Relaxed structures from a DFT study of an O vacancy near the interface of amorphous ZrO2 on amorphous Al2O3

They can include metastable forms and reference structures, such as a clean host or a free molecule. Learned potentials proposed many of the starting structures, and made any amorphous part.

A reaction's end (Al52HO157Zr40, charge +1), relaxed in HSE06:
250
Lattice="11 0 0 0 11 0 0 0 23.5601" pbc="T T T"
Al 3.345 7.106 0.029
O 0.747 4.49 0.129
Zr 0.071 6.533 0.136
Zr 4.628 2.232 0.423
Zr 1.158 9.442 0.359
O 9.648 3.098 0.499
O 3.772 5.372 0.522
O 7.24 7.301 0.46
O 2.342 0.136 0.561
Zr 8.135 1.882 0.792
Zr 4.537 9.962 0.991
O 10.142 8.234 1.1
Zr 8.138 8.915 1.071
O 1.698 7.554 1.222
O 8.584 0.026 1.444
O 4.445 7.715 1.373
O 7.455 4.967 1.475
O 0.888 1.894 1.659
O 6.354 9.775 1.749
Zr 5.358 5.685 1.875
O 4.403 1.048 1.998
O 5.019 3.634 2.025
O 10.318 5.807 2.081
Zr 0.091 3.758 2.158
O 0.814 9.786 2.372
O 3.383 9.842 2.627
Zr 2.089 0.528 2.736
O 7.049 1.763 2.673
O 1.648 4.268 3.124
Zr 3.134 7.875 3.148
Zr 10.829 7.921 3.063
Zr 8.4 5.334 3.202
O 8.558 9.06 3.165
O 6.783 6.682 3.33
Zr 7.483 10.883 3.296
O 4.037 6.067 3.365
O 9.52 3.534 3.504
Zr 5.099 2.356 3.634
O 1.476 6.96 3.751
O 3.247 1.564 4.104
O 9.399 6.879 4.314
O 7.148 4.21 4.382
O 0.948 0.749 4.468
O 8.893 0.59 4.609
O 6.272 9.815 4.587
O 4.41 3.915 4.699
Zr 2.615 5.096 4.66
Zr 7.465 8.061 4.724
O 0.054 8.886 4.876
O 3.667 8.378 4.999
Zr 8.36 2.608 5.116
O 6.348 1.781 5.264
Zr 10.553 10.7 5.502
O 1.83 3.458 5.681
Zr 2.314 1.452 5.995
O 8.832 8.886 6.031
Zr 5.759 4.653 6.058
O 1.356 5.992 6.127
O 7.188 6.37 6.109
Zr 4.784 9.493 6.146
Zr 10.501 7.246 6.247
O 4.136 0.475 6.278
O 10.058 2.285 6.348
O 9.951 5.245 6.377
O 3.977 5.854 6.449
H 6.721 7.035 6.685
O 7.615 3.566 6.777
O 1.292 10.875 6.781
Zr 0.576 4.146 7.127
O 4.775 3.267 7.254
Zr 5.704 1.433 7.435
O 0.928 8.137 7.472
O 9.92 10.583 7.525
O 7.784 0.88 7.579
Zr 7.857 9.782 7.618
Zr 2.702 6.889 7.651
Zr 8.384 5.214 7.799
O 1.476 2.358 7.918
O 3.725 8.716 7.895
O 5.836 10.332 7.873
O 9.32 7.164 7.96
O 6.301 5.285 8.095
Zr 9.566 1.677 8.263
O 9.919 3.815 8.529
O 1.471 5.406 8.511
Zr 0.694 9.903 8.518
O 3.911 0.959 8.841
Zr 4.99 4.19 9.116
O 6.093 2.396 9.254
O 10.98 0.741 9.534
O 3.996 6.043 9.457
O 8.318 9.303 9.487
Zr 4.273 10.012 9.517
Zr 2.226 1.777 9.761
O 3.121 3.637 9.825
O 8.46 5.553 9.788
O 2.166 10.402 9.819
Zr 9.434 7.431 10.041
O 8.935 2.159 10.14
O 10.982 8.77 10.085
O 2.182 7.421 10.243
O 5.736 8.496 10.155
Zr 2.041 5.373 10.473
O 5.782 10.95 10.643
O 0.743 3.773 10.687
Zr 9.575 4.038 10.711
O 5.559 4.025 11.121
O 10.621 6.1 11.149
Zr 4.454 7.247 11.079
Zr 5.62 1.871 11.161
Zr 7.215 9.633 11.215
O 3.703 1.586 11.435
O 3.632 9.084 11.422
Zr 10.165 0.844 11.493
Zr 1.531 8.941 11.589
O 1.282 1.46 11.728
O 8.398 7.912 11.66
O 8.18 0.338 11.946
O 8.227 4.432 12.227
O 3.193 5.957 12.192
O 6.145 6.559 12.206
O 10.161 2.704 12.304
Al 6.507 4.826 12.313
O 10.947 10.125 12.316
Al 0.867 3.18 12.383
Al 2.728 1.23 12.901
Al 10.756 6.29 12.933
O 6.46 2.114 12.975
O 1.111 7.475 13.043
O 0.647 4.783 13.244
Al 7.497 7.365 13.156
O 6.868 9.119 13.175
O 2.104 10.486 13.4
O 2.199 2.896 13.548
Al 8.092 1.341 13.55
O 9.075 6.338 13.713
O 4.237 0.655 13.823
Al 2.74 6.604 13.822
O 9.796 0.74 13.866
O 6.595 4.649 14.077
Al 0.312 10.686 14.081
Al 8.38 4.556 14.17
O 3.538 8.207 14.155
Al 5.603 1.536 14.442
Al 3.563 10.032 14.439
O 8.624 2.822 14.49
O 7.007 0.466 14.742
O 4.364 5.889 14.671
Al 1.499 4.077 14.853
O 6.756 7.342 14.923
Al 6.829 9.697 14.858
O 0.831 1.2 15.092
Al 10.2 2.121 15.107
Al 4.888 7.555 15.203
Al 5.376 4.638 15.327
O 1.933 5.824 15.255
O 10.806 9.64 15.408
O 10.808 3.827 15.51
O 5.161 9.508 15.464
O 5.198 2.841 15.575
O 8.217 9.178 15.823
O 8.412 5.218 15.986
O 3.044 10.8 15.958
Al 8.199 7.309 16.087
Al 2.17 1.334 16.23
O 2.369 3.186 16.174
O 9.973 7.078 16.389
O 9.61 1.212 16.509
Al 9.31 10.414 16.547
Al 10.221 5.184 16.622
Al 0.045 8.454 16.692
O 4.331 7.372 16.87
Al 2.224 6.236 16.995
O 5.837 4.897 17.075
Al 4.349 10.307 17.169
Al 5.482 2.426 17.336
O 1.615 7.91 17.34
O 5.267 0.756 17.426
Al 7.624 4.665 17.522
O 7.225 2.856 17.551
O 0.692 5.493 17.551
O 7.364 7.167 17.686
Al 8.479 1.65 17.753
O 10.335 9.69 17.821
O 8.01 10.966 17.823
O 2.453 1.539 17.937
Al 2.508 3.379 17.963
Al 5.625 7.638 18.005
O 9.556 4.37 18.119
O 3.168 5.179 18.072
O 5.55 9.361 18.211
O 2.979 10.061 18.389
O 4.372 3.169 18.59
Al 4.875 4.991 18.629
Al 2.133 8.649 18.87
Al 6.907 10.215 18.924
O 1.149 3.538 19.144
Al 0.127 5.038 19.228
O 9.1 2.055 19.322
O 7.6 5.124 19.266
Al 2.671 0.492 19.434
O 5.313 6.59 19.364
Al 10.681 10.37 19.419
Al 8.014 6.953 19.466
O 0.846 0.617 19.744
O 9.74 6.837 19.68
O 7.664 8.826 19.735
Al 8.791 3.831 19.773
O 0.677 8.978 19.836
O 1.119 6.223 20.175
O 3.042 7.91 20.162
O 6.693 0.411 20.291
Al 0.986 2.29 20.381
O 5.324 4.429 20.435
O 2.736 1.976 20.469
Al 3.958 3.198 20.553
Al 0.016 7.544 20.603
O 9.442 10.796 20.574
Al 8.244 1.285 20.717
O 10.241 4.212 20.735
O 3.752 10.617 20.75
Al 2.695 6.294 20.984
O 7.803 3.042 21.051
Al 5.718 6.077 21.146
O 7.282 6.946 21.212
O 2.974 4.51 21.325
Al 5.263 0.283 21.437
Al 7.257 8.689 21.449
Al 3.971 8.869 21.364
O 5.042 2.221 21.591
O 5.663 9.355 21.731
Al 6.341 3.469 21.823
O 4.327 6.942 21.918
O 0.448 2.39 22.093
O 0.085 8.056 22.314
Al 9.535 10.668 22.318
O 8.477 1.05 22.499
Al 10.36 3.843 22.535
O 6.357 5.077 22.571
O 1.972 6.33 22.648
O 8.417 9.337 22.624
O 9.445 5.5 22.92
O 3.142 8.915 23.037
Al 2.499 4.524 23.088
O 0.07 10.938 23.088
O 5.111 0.361 23.22
O 2.764 2.757 23.437
Al 7.755 5.747 23.408
Al 1.274 1.508 23.474
O 6.55 2.712 23.498
